Relaxed structures: Nb12InSb3

One point defect at a time was put into Nb12InSb3: Nb vacancy (site 3 of 5); In-on-Nb antisite (site 5 of 5); C interstitial. The perfect cell has 32 atoms. Its lattice was held, and the atoms relaxed.

Nb12InSb3 (Pmmm), relaxed in r2SCAN:
{"group": "Pmmm", "cell": {"a": 5.295, "b": 5.3, "c": 10.552}, "sites": [["In", "1f", 0.5, 0.5, 0], ["Nb", "2i", 0.2487, 0, 0], ["Nb", "2j", 0.2488, 0, 0.5], ["Nb", "2r", 0, 0.5, 0.1259], ["Nb", "2r", 0, 0.5, 0.3738], ["Nb", "4v", 0.5, 0.2464, 0.2518], ["Sb", "1h", 0.5, 0.5, 0.5], ["Sb", "2q", 0, 0, 0.2495]]}

Nb12InSb3 (Pmmm), relaxed in PBEsol:
{"group": "Pmmm", "cell": {"a": 5.247, "b": 5.255, "c": 10.468}, "sites": [["In", "1f", 0.5, 0.5, 0], ["Nb", "2i", 0.2482, 0, 0], ["Nb", "2j", 0.2487, 0, 0.5], ["Nb", "2r", 0, 0.5, 0.126], ["Nb", "2r", 0, 0.5, 0.3738], ["Nb", "4v", 0.5, 0.2469, 0.2518], ["Sb", "1h", 0.5, 0.5, 0.5], ["Sb", "2q", 0, 0, 0.2495]]}

A neutral Nb vacancy (site 3 of 5) in Nb12InSb3 (Pmmm), 32-atom cell, relaxed in r2SCAN:
{"group": "Fmm2", "cell": {"a": 10.589, "b": 10.6, "c": 21.105}, "sites": [["In", "8d", 0.2457, 0, 0.7487], ["Nb", "4a", 0, 0, 0.0625], ["Nb", "4a", 0, 0, 0.188], ["Nb", "4a", 0, 0, 0.3124], ["Nb", "4a", 0, 0, 0.4401], ["Nb", "4a", 0, 0, 0.5669], ["Nb", "4a", 0, 0, 0.8106], ["Nb", "4a", 0, 0, 0.9356], ["Nb", "16e", 0.1249, 0.25, 0.0001], ["Nb", "16e", 0.1262, 0.2447, 0.2514], ["Nb", "16e", 0.247, 0.1274, 0.123], ["Nb", "16e", 0.2494, 0.1262, 0.8751], ["Sb", "8c", 0, 0.2488, 0.6258], ["Sb", "8c", 0, 0.2497, 0.3752], ["Sb", "8d", 0.2497, 0, 0.4996]]}

A neutral Nb vacancy (site 3 of 5) in Nb12InSb3 (Pmmm), 32-atom cell, relaxed in PBEsol:
{"group": "Fmm2", "cell": {"a": 10.495, "b": 10.51, "c": 20.937}, "sites": [["In", "8d", 0.2448, 0, 0.7484], ["Nb", "4a", 0, 0, 0.0626], ["Nb", "4a", 0, 0, 0.188], ["Nb", "4a", 0, 0, 0.3124], ["Nb", "4a", 0, 0, 0.4398], ["Nb", "4a", 0, 0, 0.5668], ["Nb", "4a", 0, 0, 0.8106], ["Nb", "4a", 0, 0, 0.9357], ["Nb", "16e", 0.1248, 0.25, 0.5001], ["Nb", "16e", 0.1261, 0.2446, 0.2514], ["Nb", "16e", 0.2469, 0.1273, 0.123], ["Nb", "16e", 0.2494, 0.1259, 0.875], ["Sb", "8c", 0, 0.2479, 0.626], ["Sb", "8c", 0, 0.2497, 0.3752], ["Sb", "8d", 0.2496, 0, 0.4996]]}

A neutral In-on-Nb antisite (site 5 of 5) in Nb12InSb3 (Pmmm), 32-atom cell, relaxed in r2SCAN:
32
Lattice="-5.2945 5.2999 0 -5.2945 -5.2999 0 5.2945 0 10.5523" pbc="T T T"
Nb -3.981 -0.008 0.003
Nb -1.313 -0.008 0.003
Nb -5.317 -2.661 1.327
Nb -5.272 2.639 1.327
Sb -5.234 -0.05 2.64
Sb -0.061 -0.05 2.64
In -7.942 1.329 2.565
Nb -2.647 -1.239 2.665
Nb -2.647 1.317 2.662
Nb -2.647 3.869 2.656
Nb -5.304 -2.66 3.955
Nb -5.285 2.64 3.955
Nb -6.616 0 5.271
Nb -3.977 0.002 5.286
Nb -1.318 0.002 5.286
Nb 1.322 0 5.271
Sb -2.647 2.639 5.289
Sb -2.647 -2.605 5.369
Nb 0.009 -2.633 6.603
Nb -0.009 2.667 6.603
Nb -2.647 -3.976 7.909
Nb -2.647 -1.298 7.94
Sb -5.296 0.023 7.924
Sb 0.002 0.023 7.924
Nb -2.647 1.331 7.883
Nb -2.647 4.002 7.852
Nb -0.009 -2.621 9.231
Nb 0.009 2.679 9.231
Nb -3.988 -0.035 10.545
Nb -1.306 -0.035 10.545
In 2.647 2.631 10.547
In -2.647 2.685 10.48

A neutral In-on-Nb antisite (site 5 of 5) in Nb12InSb3 (Pmmm), 32-atom cell, relaxed in PBEsol:
32
Lattice="-5.2473 5.2552 0 -5.2473 -5.2552 0 5.2473 0 10.4683" pbc="T T T"
Nb -3.947 -0.007 0.002
Nb -1.301 -0.007 0.002
Nb -5.266 -2.639 1.314
Nb -5.229 2.616 1.314
In -7.871 1.319 2.549
Nb -2.624 -1.226 2.647
Sb -5.19 -0.053 2.619
Sb -0.057 -0.053 2.619
Nb -2.624 1.305 2.64
Nb -2.624 3.835 2.634
Nb -5.251 -2.639 3.922
Nb -5.244 2.617 3.922
Nb -6.558 0 5.224
Nb -3.943 0.001 5.246
Nb -1.305 0.001 5.246
Nb 1.311 0 5.224
Sb -2.624 2.617 5.246
Sb -2.624 -2.583 5.328
Nb 0.009 -2.61 6.55
Nb -0.009 2.645 6.55
Nb -2.624 1.321 7.82
Nb 2.624 1.312 7.848
Nb -2.624 3.968 7.789
Nb -2.624 -1.287 7.876
Sb -5.249 0.024 7.86
Sb 0.001 0.024 7.86
Nb -0.009 -2.598 9.159
Nb 0.009 2.657 9.159
In 2.624 -2.592 10.398
Nb -3.953 -0.033 10.466
Nb -1.294 -0.033 10.466
In 2.624 2.609 10.463

A neutral C interstitial in Nb12InSb3 (Pmmm), 32-atom cell, relaxed in r2SCAN:
33
Lattice="-5.2945 5.2999 0 -5.2945 -5.2999 0 5.2945 0 10.5523" pbc="T T T"
Nb -9.297 -0.066 0.005
Nb -6.614 -0.087 0.013
Nb -1.332 -0.076 0.01
In -2.633 2.622 0.003
C -3.575 -1.634 1.09
Nb -5.337 -2.645 1.332
Nb -5.258 2.683 1.338
Nb -2.684 -3.916 2.626
Nb -7.974 -1.261 2.644
Sb -0.009 0.046 2.646
Sb -5.372 0.091 2.701
Nb -2.659 1.392 2.684
Nb -2.613 -1.249 2.803
Nb -5.322 -2.616 3.983
Nb -5.318 2.698 3.967
Sb -2.665 -2.646 5.333
Nb -6.64 0.024 5.301
Nb -3.999 0.024 5.298
Nb -1.336 0.033 5.284
Nb 1.304 0.027 5.275
Sb -2.672 2.687 5.254
Nb 0.002 -2.649 6.614
Nb -0.026 2.653 6.598
Nb -2.668 1.283 7.791
Nb -2.656 3.977 7.848
Nb -2.649 -1.337 7.927
Sb -5.306 -0.014 7.932
Sb -0.016 -0.008 7.918
Nb 2.655 1.303 7.901
Nb 0.007 -2.68 9.21
Nb 0.078 2.637 9.213
In -2.478 2.425 10.313
Nb 1.307 0.035 10.54

A neutral C interstitial in Nb12InSb3 (Pmmm), 32-atom cell, relaxed in PBEsol:
33
Lattice="-5.2473 5.2552 0 -5.2473 -5.2552 0 5.2473 0 10.4683" pbc="T T T"
Nb -9.216 -0.068 0.003
Nb -6.556 -0.094 0.014
Nb -1.33 -0.09 0.02
In -2.61 2.593 0.005
C -3.505 -1.636 1.096
Nb -5.287 -2.62 1.32
Nb -5.219 2.661 1.324
Nb -2.659 -3.863 2.594
Nb -7.901 -1.245 2.619
Sb -0.002 0.051 2.624
Sb -5.32 0.088 2.674
Nb -2.635 1.389 2.661
Nb -2.583 -1.22 2.809
Nb -5.271 2.677 3.935
Nb -5.271 -2.589 3.951
Nb -1.323 0.034 5.239
Nb 1.292 0.029 5.233
Sb -2.647 2.669 5.208
Sb -2.642 -2.626 5.297
Nb -6.58 0.027 5.254
Nb -3.966 0.026 5.259
Nb -0.028 2.632 6.545
Nb 0.003 -2.624 6.559
Nb -2.647 1.27 7.718
Nb 2.626 1.29 7.841
Nb -2.637 3.944 7.786
Nb -2.63 -1.327 7.868
Sb -5.264 -0.015 7.871
Sb -0.019 -0.009 7.855
Nb 0.001 -2.659 9.133
Nb 0.08 2.614 9.138
In -2.462 2.391 10.21
Nb 1.291 0.028 10.463
